Relaxed structures: R-3m Bi2Te2Se(0001) on R-3m Bi2GeTe4(0001)

1 cell of Bi2Te2Se(0001) on 1 of Bi2GeTe4(0001), with [11-20] along [1-210]; the film is strained by +0.6% and +0.6% in the plane and +0.4% along its normal. The learned potential PET-MAD placed the film on the substrate, for up to three pairs of terminations. DFT then relaxed up to 6 Å on each side of the interface, with the rest of the substrate held and the rest of the film rigid, and the same atoms of each slab alone.

The interface (10 Bi, 2 Ge, 3 Se and 14 Te atoms), relaxed in r2SCAN+rVV10:
29
Lattice="4.3326 0 0 -2.1663 3.7521 0 0 0 69.12" pbc="T T F"
Te 2.169 1.252 6.601
Bi 0.006 0.002 8.344
Te 0.002 2.503 10.452
Ge 2.166 1.251 12.089
Te 0 0 13.736
Bi 0 2.501 15.829
Te 2.166 1.251 17.574
Te 0 0 20.696
Bi 0 2.501 22.441
Te 2.166 1.251 24.534
Ge 0 0 26.181
Te -0.003 2.502 27.825
Bi 2.164 1.246 29.92
Te 2.166 3.747 31.664
Te -0.001 2.483 34.671
Bi 2.163 1.233 36.413
Se 2.164 3.738 38.24
Bi -0.007 2.484 40.073
Te 2.159 1.233 41.823
Te 2.159 3.734 44.999
Bi -0.007 2.484 46.749
Se 2.159 1.233 48.591
Bi 2.16 3.735 50.432
Te -0.007 2.484 52.182
Te 2.159 1.233 55.359
Bi 2.159 3.735 57.109
Se -0.002 2.487 58.933
Bi 2.165 1.237 60.775
Te 2.168 3.739 62.519

The strained slab of R-3m Bi2Te2Se(0001) alone (6 Bi, 3 Se and 6 Te atoms), relaxed in r2SCAN+rVV10:
15
Lattice="4.3326 0 0 -2.1663 3.7521 0 0 0 40.96" pbc="T T F"
Te -0.007 2.485 6.554
Bi 2.16 1.235 8.297
Se 2.163 3.736 10.137
Bi -0.007 2.484 11.96
Te 2.159 1.233 13.71
Te 2.159 3.734 16.887
Bi -0.007 2.484 18.637
Se 2.159 1.233 20.478
Bi 2.16 3.735 22.32
Te -0.007 2.484 24.07
Te 2.159 1.233 27.246
Bi 2.159 3.735 28.996
Se -0.002 2.487 30.82
Bi 2.165 1.237 32.663
Te 2.168 3.739 34.406
